Relaxed structures: I4/mmm Ba4As2O(001) on P-3m1 La2O2S(0001)

5 cells of Ba4As2O(001) on 9 of La2O2S(0001), with [1-10] along [1-100]; the film is strained by +0.2% and −3.6% in the plane and +1.2% along its normal. The learned potential PET-MAD placed the film on the substrate, for up to three pairs of terminations. DFT then relaxed up to 6 Å on each side of the interface, with the rest of the substrate held and the rest of the film rigid, and the same atoms of each slab alone.

The interface (30 As, 60 Ba, 54 La, 69 O and 27 S atoms), relaxed in r2SCAN+rVV10:
240
Lattice="0 7.0017 0 -18.1909 -3.5008 0 0 0 60.48" pbc="T T F"
O -14.154 -1.171 7.615
O -10.111 -1.17 7.615
O -16.175 2.33 7.615
O -12.132 2.33 7.615
O -8.09 2.33 7.615
O -4.048 2.33 7.615
O -0.005 2.33 7.615
O -6.069 5.831 7.615
O -2.026 5.831 7.615
La -16.176 -2.337 8.183
La -14.155 1.164 8.183
La -10.112 1.164 8.183
La -6.07 1.164 8.183
La -2.027 1.164 8.183
La -12.133 4.665 8.183
La -8.091 4.665 8.183
La -4.048 4.665 8.183
La -0.006 4.665 8.183
S -16.175 0.001 10.15
S -12.132 0 10.15
S -8.09 0.001 10.15
S -4.047 0 10.15
S -0.005 0.001 10.15
S -14.153 3.501 10.15
S -10.111 3.501 10.15
S -6.069 3.501 10.15
S -2.026 3.501 10.15
La -14.155 -1.17 12.108
La -10.113 -1.17 12.108
La -16.177 2.331 12.108
La -12.134 2.331 12.108
La -8.092 2.331 12.108
La -4.049 2.331 12.108
La -0.007 2.331 12.108
La -6.07 5.832 12.108
La -2.028 5.832 12.108
O -16.17 -2.334 12.74
O -12.127 -2.334 12.74
O -14.148 1.167 12.74
O -10.106 1.167 12.74
O -6.064 1.167 12.74
O -2.021 1.167 12.74
O -8.085 4.668 12.74
O -4.042 4.668 12.74
O 0 4.668 12.74
O -14.148 -1.167 14.52
O -10.106 -1.167 14.52
O -6.064 -1.167 14.52
O -16.17 2.334 14.52
O -12.127 2.334 14.52
O -8.085 2.334 14.52
O -4.042 2.334 14.52
O 0 2.334 14.52
O -2.021 5.835 14.52
La -16.17 -2.334 15.154
La -12.127 -2.334 15.154
La -14.148 1.167 15.154
La -10.106 1.167 15.154
La -6.064 1.167 15.154
La -2.021 1.167 15.154
La -8.085 4.668 15.154
La -4.042 4.668 15.154
La 0 4.668 15.154
S -16.17 0 17.096
S -12.127 0 17.096
S -8.085 0 17.096
S -4.042 0 17.096
S 0 0 17.096
S -14.148 3.501 17.096
S -10.106 3.501 17.096
S -6.064 3.501 17.096
S -2.021 3.501 17.096
La -14.148 -1.167 19.037
La -10.106 -1.167 19.037
La -6.064 -1.167 19.037
La -16.17 2.334 19.037
La -12.127 2.334 19.037
La -8.085 2.334 19.037
La -4.042 2.334 19.037
La 0 2.334 19.037
La -2.021 5.835 19.037
O -16.17 -2.334 19.671
O -12.127 -2.334 19.671
O -14.148 1.167 19.671
O -10.106 1.167 19.671
O -6.064 1.167 19.671
O -2.021 1.167 19.671
O -8.085 4.668 19.671
O -4.042 4.668 19.671
O 0 4.668 19.671
O -14.148 -1.167 21.451
O -10.106 -1.167 21.451
O -6.064 -1.167 21.451
O -16.17 2.334 21.451
O -12.127 2.334 21.451
O -8.085 2.334 21.451
O -4.042 2.334 21.451
O 0 2.334 21.451
O -2.021 5.835 21.451
La -16.155 -2.328 22.102
La -12.144 -2.337 22.08
La -18.175 1.164 22.079
La -14.164 1.173 22.102
La -10.101 1.162 22.074
La -6.064 1.173 22.111
La -2.028 1.162 22.074
La -8.065 4.669 22.094
La -4.063 4.669 22.094
S -12.21 -0.004 23.985
S -18.111 3.497 23.984
S -10.069 3.492 23.955
S -2.061 3.492 23.956
S -16.12 0 24.104
S -7.998 -0.009 24.051
S -4.129 -0.009 24.053
S -14.199 3.502 24.107
S -6.064 3.497 24.173
La -10.131 -1.131 25.704
La -1.999 5.87 25.707
La -12.09 2.354 25.834
La -0.038 2.355 25.828
La -8.166 2.288 26.055
La -3.964 2.287 26.06
La -14.07 -1.238 26.235
La -16.251 2.265 26.225
O -10.152 1.141 26.268
O -1.975 1.141 26.274
O -12 4.646 26.422
O -0.124 4.645 26.414
La -6.068 5.733 26.361
O -8.265 4.661 26.697
O -3.864 4.66 26.701
O -16.268 -2.33 26.75
O -6.067 1.124 26.806
O -14.055 1.171 26.751
Ba -9.414 4.949 29.161
Ba -2.744 4.948 29.166
Ba -16.759 -1.907 29.286
Ba -13.586 1.593 29.289
Ba -6.076 1.599 29.377
As -13.481 -1.795 29.73
As -16.869 1.701 29.742
As -9.508 1.69 29.76
As -2.645 1.691 29.774
As -6.074 5.161 29.788
Ba -11.346 0.089 32.008
Ba -0.785 0.057 32
Ba -11.706 3.59 32.122
Ba -0.483 3.553 32.136
O -9.725 5.129 32.131
O -2.435 5.128 32.148
O -16.999 -1.867 32.193
O -13.342 1.637 32.186
Ba -15.038 -0.23 32.344
Ba -7.845 -0.189 32.273
Ba -4.273 -0.142 32.281
Ba -7.964 3.326 32.344
Ba -4.236 3.363 32.343
O -6.083 1.623 32.363
Ba -15.313 3.266 32.353
As -13.357 -1.877 34.622
As -16.995 1.624 34.622
As -9.718 1.624 34.622
As -2.442 1.624 34.622
As -6.08 5.125 34.622
Ba -16.999 -1.874 35.303
Ba -13.361 1.626 35.303
Ba -6.084 1.626 35.303
Ba -9.722 5.127 35.303
Ba -2.446 5.127 35.303
Ba -13.36 -1.874 37.907
Ba -16.998 1.627 37.907
Ba -9.722 1.627 37.907
Ba -2.446 1.627 37.907
Ba -6.084 5.128 37.907
As -17.001 -1.876 38.589
As -13.363 1.625 38.589
As -6.087 1.625 38.589
As -9.725 5.126 38.589
As -2.448 5.126 38.589
O -13.358 -1.874 40.967
Ba -15.178 -0.124 40.967
Ba -11.539 -0.125 40.968
Ba -7.902 -0.124 40.967
Ba -4.262 -0.125 40.968
O -16.996 1.627 40.967
O -9.72 1.627 40.967
O -2.443 1.627 40.967
Ba -15.177 3.375 40.968
Ba -11.54 3.377 40.967
Ba -7.901 3.375 40.968
Ba -4.263 3.377 40.967
Ba -0.624 3.375 40.968
O -6.082 5.128 40.967
Ba -0.625 6.877 40.967
As -16.995 -1.877 43.346
As -13.357 1.624 43.346
As -6.08 1.624 43.346
As -9.718 5.125 43.346
As -2.442 5.125 43.346
Ba -13.361 -1.874 44.027
Ba -16.999 1.626 44.027
Ba -9.722 1.626 44.027
Ba -2.446 1.626 44.027
Ba -6.084 5.127 44.027
Ba -16.998 -1.874 46.631
Ba -13.36 1.627 46.631
Ba -6.084 1.627 46.631
Ba -9.722 5.128 46.631
Ba -2.446 5.128 46.631
As -13.363 -1.876 47.313
As -17.001 1.625 47.313
As -9.725 1.625 47.313
As -2.448 1.625 47.313
As -6.087 5.126 47.313
Ba -15.171 -0.125 49.843
Ba -11.54 -0.123 49.844
Ba -7.894 -0.125 49.843
Ba -4.264 -0.123 49.844
Ba -15.178 3.378 49.844
Ba -11.532 3.376 49.843
Ba -7.902 3.378 49.844
Ba -4.256 3.376 49.843
Ba -0.625 3.378 49.844
Ba -0.618 6.877 49.843
O -16.988 -1.875 50.301
O -13.35 1.626 50.301
O -6.074 1.626 50.301
O -9.712 5.127 50.301
O -2.436 5.127 50.301
As -13.35 -1.882 52.116
As -16.988 1.619 52.116
As -9.712 1.619 52.116
As -2.435 1.619 52.116
As -6.073 5.12 52.116
Ba -17.001 -1.866 52.867
Ba -9.725 -1.866 52.867
Ba -13.363 1.635 52.867
Ba -6.086 1.635 52.867
Ba -2.448 5.135 52.867

The strained slab of I4/mmm Ba4As2O(001) alone (30 As, 60 Ba and 15 O atoms), relaxed in r2SCAN+rVV10:
105
Lattice="0 7.0017 0 -18.1909 -3.5008 0 0 0 38.4" pbc="T T F"
Ba -16.997 -1.87 7.352
Ba -9.72 -1.867 7.356
Ba -13.353 1.629 7.352
Ba -6.081 1.626 7.353
Ba -2.439 5.134 7.354
As -13.357 -1.873 8.033
As -16.998 1.628 8.033
As -9.718 1.629 8.043
As -2.448 1.629 8.043
As -6.082 5.125 8.048
O -16.996 -1.869 9.897
O -13.358 1.631 9.898
O -6.082 1.633 9.895
O -9.722 5.128 9.9
O -2.44 5.126 9.898
Ba -11.601 -0.185 10.325
Ba -7.924 -0.097 10.327
Ba -4.245 -0.103 10.322
Ba -15.251 -0.042 10.324
Ba -11.483 3.318 10.333
Ba -0.685 3.312 10.333
Ba -7.878 3.405 10.328
Ba -4.283 3.401 10.331
Ba -15.106 3.459 10.323
Ba -0.563 6.814 10.325
As -13.36 -1.875 12.856
As -16.998 1.626 12.856
As -9.722 1.626 12.856
As -2.445 1.626 12.856
As -6.083 5.127 12.856
Ba -17.002 -1.872 13.538
Ba -9.726 -1.872 13.538
Ba -13.364 1.629 13.538
Ba -6.088 1.629 13.538
Ba -2.449 5.13 13.538
Ba -13.364 -1.871 16.141
Ba -17.002 1.63 16.141
Ba -9.725 1.63 16.141
Ba -2.449 1.63 16.141
Ba -6.087 5.13 16.141
As -17.004 -1.873 16.824
As -13.366 1.628 16.824
As -6.09 1.628 16.824
As -9.728 5.129 16.824
As -2.452 5.129 16.824
O -13.361 -1.871 19.201
Ba -15.181 -0.122 19.201
Ba -11.542 -0.123 19.202
Ba -7.905 -0.122 19.201
Ba -4.266 -0.123 19.202
O -16.999 1.63 19.201
O -9.723 1.63 19.201
O -2.447 1.63 19.201
Ba -15.18 3.378 19.202
Ba -11.543 3.379 19.201
Ba -7.904 3.378 19.202
Ba -4.267 3.379 19.201
Ba -0.627 3.378 19.202
O -6.085 5.13 19.201
Ba -0.628 6.88 19.201
As -16.998 -1.875 21.58
As -13.36 1.626 21.58
As -6.083 1.626 21.58
As -9.722 5.127 21.58
As -2.445 5.127 21.58
Ba -13.364 -1.872 22.262
Ba -17.002 1.629 22.262
Ba -9.726 1.629 22.262
Ba -2.449 1.629 22.262
Ba -6.088 5.13 22.262
Ba -17.002 -1.871 24.865
Ba -9.725 -1.871 24.865
Ba -13.364 1.629 24.865
Ba -6.087 1.629 24.865
Ba -2.449 5.13 24.865
As -13.366 -1.873 25.548
As -17.004 1.628 25.548
As -9.728 1.628 25.548
As -2.452 1.628 25.548
As -6.09 5.129 25.548
Ba -15.174 -0.122 28.077
Ba -11.543 -0.121 28.078
Ba -7.898 -0.122 28.077
Ba -4.267 -0.121 28.078
Ba -15.181 3.38 28.078
Ba -11.536 3.379 28.077
Ba -7.905 3.38 28.078
Ba -4.259 3.379 28.077
Ba -0.629 3.38 28.078
Ba -0.621 6.879 28.077
O -16.992 -1.872 28.535
O -13.354 1.628 28.535
O -6.077 1.628 28.535
O -9.715 5.129 28.535
O -2.439 5.129 28.535
As -13.353 -1.88 30.35
As -16.991 1.621 30.35
As -9.715 1.621 30.35
As -2.439 1.621 30.35
As -6.077 5.122 30.35
Ba -17.004 -1.864 31.102
Ba -9.728 -1.864 31.102
Ba -13.366 1.637 31.102
Ba -6.09 1.637 31.102
Ba -2.451 5.138 31.102
